Relaxed point defects in Sr4Ti3O10 (I4/mmm)

Each is one defect in a periodic cell, named by the atoms that it adds and removes. Nearby atoms may have rearranged, and its site needn't be the most stable one. Unless it was free, the lattice is the bulk crystal's, which may come from another functional.

K in place of one Sr atom (KO50Sr19Ti15, charge +1), loosely relaxed in r2SCAN:
85
Lattice="7.8094 3.9047 0 3.9047 -7.8094 0 1.9524 1.9524 -14.0727" pbc="T T T"
O 3.902 1.919 -14.057
O 3.911 -1.964 -14.045
O 7.811 -1.964 -14.007
O 9.764 0.003 -14.018
O 7.805 1.933 -14.036
O 9.75 3.908 -14.031
O 5.861 -0.04 -13.949
Sr 7.854 -3.896 -12.224
Sr 3.938 -0.05 -12.221
Sr 7.823 -0.001 -12.183
Sr 11.671 0.005 -12.22
Sr 7.753 3.863 -12.232
O 5.858 -5.786 -12.105
O 9.787 -1.981 -12.091
O 5.833 1.98 -12.097
O 9.776 2.027 -12.071
O 5.836 -2.23 -12.007
Ti 5.849 -5.977 -10.319
O 5.874 -0.037 -10.254
O 9.77 -3.921 -10.153
O 11.733 -1.984 -10.15
Ti 9.777 -1.95 -10.179
O 9.736 -0.004 -10.199
Ti 9.74 1.922 -10.162
Ti 5.829 1.972 -10.194
O 7.798 1.952 -10.187
O 3.902 -1.983 -10.108
O 7.808 -2.012 -10.149
Ti 5.87 -1.877 -10.107
O 3.889 1.896 -10.143
O 9.763 3.927 -9.967
O 5.866 -4.076 -9.691
O 5.862 -4.968 -8.459
Sr 4.001 -0.047 -8.367
Sr 7.808 0.02 -8.368
Sr 7.727 3.803 -8.388
Sr 3.699 -3.837 -8.324
Sr 8.001 -3.802 -8.319
O 9.789 -1.93 -8.178
O 5.873 -1.811 -8.163
O 5.868 1.913 -8.189
O 9.698 1.916 -8.168
K 5.854 -5.822 -5.888
O 3.793 -3.832 -5.875
O 7.918 -3.828 -5.874
O 3.961 -0.067 -5.908
O 7.818 -0.02 -5.883
O 7.719 3.849 -5.919
Sr 5.866 -1.961 -5.7
Sr 9.764 -1.933 -5.683
Sr 5.85 1.935 -5.695
Sr 9.742 1.95 -5.693
Ti 3.918 -3.905 -3.997
Ti 7.809 -3.918 -3.992
Ti 3.883 -0.001 -4.016
Ti 7.805 -0.003 -3.966
Ti 7.811 3.92 -4.032
O 3.873 -5.86 -3.885
O 5.853 -3.88 -3.915
O 9.762 -3.907 -3.853
O 3.899 -1.954 -3.885
O 7.812 -1.95 -3.868
O 1.946 -0.03 -3.917
O 5.853 -0.015 -3.893
O 9.75 0.006 -3.851
O 3.931 1.945 -3.881
O 7.792 1.943 -3.915
Sr 5.866 -5.862 -2.031
Sr 1.961 -1.969 -1.992
Sr 5.853 -1.959 -1.976
Sr 9.755 -1.951 -1.986
Sr 5.847 1.939 -1.991
O 7.83 3.858 -1.974
O 3.925 -3.884 -1.92
O 7.778 -3.896 -1.928
O 3.898 -0.049 -1.93
O 7.795 0.017 -1.919
O 3.916 -5.885 -0.068
Ti 7.813 -3.912 -0.054
Ti 3.897 -0.025 -0.054
Ti 7.817 3.894 -0.133
Ti 3.919 -3.945 -0.048
O 9.766 -3.912 -0.004
Ti 7.805 0.007 -0.041
O 3.899 1.937 -0.001

K in place of one Sr atom (KO100Sr39Ti30, charge -1), relaxed in r2SCAN:
170
Lattice="11.7141 -3.9047 0 -3.9047 -11.7141 0 1.9524 1.9524 -14.0727" pbc="T T T"
Sr 3.903 -11.712 -12.16
Sr 7.811 -11.711 -12.164
O -1.952 -9.759 -12.155
Sr 0.003 -7.807 -12.168
Sr 3.903 -7.809 -12.159
Sr 7.811 -7.808 -12.159
Sr 0.001 -3.906 -12.161
Sr 3.903 -3.906 -12.158
Sr 7.811 -3.903 -12.156
Sr 11.715 -3.902 -12.164
Sr 3.905 0.004 -12.165
O 1.965 -9.761 -12.13
O 5.856 -9.762 -12.123
O 9.763 -9.746 -12.13
O 1.953 -5.855 -12.125
O 5.859 -5.857 -12.124
O 9.765 -5.856 -12.123
O 1.953 -1.966 -12.127
O 5.858 -1.952 -12.123
O 9.747 -1.95 -12.128
O 7.802 -13.665 -10.211
O 1.954 -11.714 -10.169
O 5.857 -11.713 -10.167
O 9.761 -11.704 -10.21
Ti -1.951 -9.759 -10.168
O 0.008 -9.761 -10.209
Ti 1.947 -9.76 -10.151
O 3.903 -9.761 -10.169
O 7.808 -9.759 -10.169
Ti 9.762 -9.765 -10.151
O 1.953 -7.807 -10.169
O 5.857 -7.808 -10.172
O 9.764 -7.81 -10.17
O 0.001 -5.854 -10.169
O 3.907 -5.856 -10.175
O 7.809 -5.857 -10.173
O 11.714 -5.856 -10.166
O 1.954 -3.901 -10.169
O 5.857 -3.904 -10.173
O 9.762 -3.905 -10.168
O 3.906 -1.95 -10.168
O 7.812 -1.951 -10.169
O 1.953 -0.007 -10.209
Ti 5.857 -9.762 -10.139
Ti 1.953 -5.855 -10.144
Ti 5.857 -5.856 -10.143
Ti 9.764 -5.857 -10.139
Ti 9.769 -1.951 -10.146
Ti 1.954 -1.946 -10.145
Ti 5.858 -1.949 -10.14
Sr 3.904 -11.712 -8.383
Sr 7.821 -11.723 -8.38
Sr -0.01 -7.816 -8.382
Sr 3.902 -7.809 -8.386
Sr 7.811 -7.811 -8.386
Sr 0.002 -3.906 -8.384
Sr 3.905 -3.902 -8.385
Sr 7.812 -3.904 -8.386
Sr 11.726 -3.892 -8.38
Sr 3.896 0.014 -8.38
O -1.954 -9.759 -8.293
O 1.934 -9.761 -8.19
O 5.85 -9.753 -8.191
O 9.762 -9.778 -8.19
O 5.856 -5.855 -8.188
O 9.754 -5.864 -8.191
O 1.962 -5.848 -8.193
O 5.865 -1.96 -8.191
O 9.779 -1.952 -8.189
O 1.953 -1.933 -8.188
O 0.086 -11.801 -5.896
O 3.909 -11.713 -5.906
O 7.725 -11.624 -5.895
O 3.901 -7.806 -5.907
O 7.807 -7.813 -5.907
O 0.09 -7.724 -5.896
O 11.63 -3.99 -5.896
O 0.001 -3.904 -5.906
O 3.908 -3.899 -5.907
O 7.815 -3.905 -5.907
K -1.951 -9.758 -5.772
Sr 5.857 -13.663 -5.707
Sr 1.955 -9.763 -5.707
Sr 5.856 -9.762 -5.705
Sr 9.765 -9.76 -5.707
Sr 1.951 -5.853 -5.706
Sr 5.857 -5.855 -5.705
Sr 9.764 -5.858 -5.704
Sr 1.952 -1.953 -5.706
Sr 5.859 -1.949 -5.705
Ti -0.007 -11.701 -3.985
Ti 7.817 -11.723 -3.983
Ti -0.009 -7.815 -3.984
Ti 3.897 -7.805 -3.952
Ti 7.805 -7.817 -3.952
Ti 0.001 -3.904 -3.95
Ti 3.909 -3.894 -3.951
Ti 7.82 -3.908 -3.952
Ti 11.727 -3.895 -3.985
O 7.764 -13.667 -3.901
O 1.963 -11.721 -3.898
Ti 3.907 -11.714 -3.95
O 5.849 -11.706 -3.895
O 0.046 -9.76 -3.901
O 3.901 -9.757 -3.919
O 7.798 -9.752 -3.895
O -1.953 -7.763 -3.899
O 1.962 -7.798 -3.895
O 5.854 -7.803 -3.919
O 9.759 -7.815 -3.92
O 3.909 -5.853 -3.92
O 7.807 -5.859 -3.92
O 0.009 -5.848 -3.897
O 1.956 -3.898 -3.919
O 5.861 -3.909 -3.921
O 9.754 -3.914 -3.896
O -0.008 -1.962 -3.896
O 3.915 -1.96 -3.895
O 7.816 -1.954 -3.92
O 1.955 -0.045 -3.901
Sr 5.864 -13.664 -1.951
O 0.007 -11.714 -1.961
O 3.907 -11.712 -1.956
O 7.808 -11.708 -1.961
Sr -1.951 -9.76 -1.978
Sr 1.947 -9.761 -1.95
Sr 9.764 -9.766 -1.951
O 0.002 -7.809 -1.96
O 3.917 -7.808 -1.958
O 7.809 -7.795 -1.959
O 0.001 -3.907 -1.958
O 3.904 -3.915 -1.959
O 7.795 -3.904 -1.961
O 11.715 -3.905 -1.965
Sr 1.952 -1.945 -1.951
Sr 5.864 -9.767 -1.946
Sr 1.947 -5.862 -1.947
Sr 5.857 -5.855 -1.942
Sr 9.769 -5.85 -1.949
Sr 5.851 -1.944 -1.948
O 3.902 -13.665 -0.007
O 7.81 -13.661 -0.014
O -1.948 -11.711 -0.014
Ti 0.001 -11.711 -0.027
O 1.955 -11.712 -0.007
Ti 3.904 -11.713 -0.012
O 5.857 -11.712 -0.002
Ti 7.811 -11.713 -0.025
O 0.002 -9.76 -0.007
O 3.908 -9.76 -0.003
O 7.811 -9.756 -0.011
O -1.951 -7.809 -0.007
Ti 0 -7.809 -0.025
O 1.956 -7.809 -0.005
Ti 3.906 -7.809 -0.011
O 5.859 -7.807 -0.001
Ti 7.811 -7.808 -0.012
O 9.762 -7.806 -0.006
O 0.001 -5.857 -0.008
O 3.905 -5.858 -0.002
O 7.809 -5.854 -0.003
Ti 0 -3.905 -0.014
O 1.953 -3.906 -0.005
Ti 3.905 -3.905 -0.011
O 5.854 -3.905 -0.008
Ti 7.808 -3.902 -0.014
O 9.757 -3.903 -0.014
Ti 11.716 -3.901 -0.029
O 0.001 -1.955 -0.009
O 3.905 -1.954 -0.007
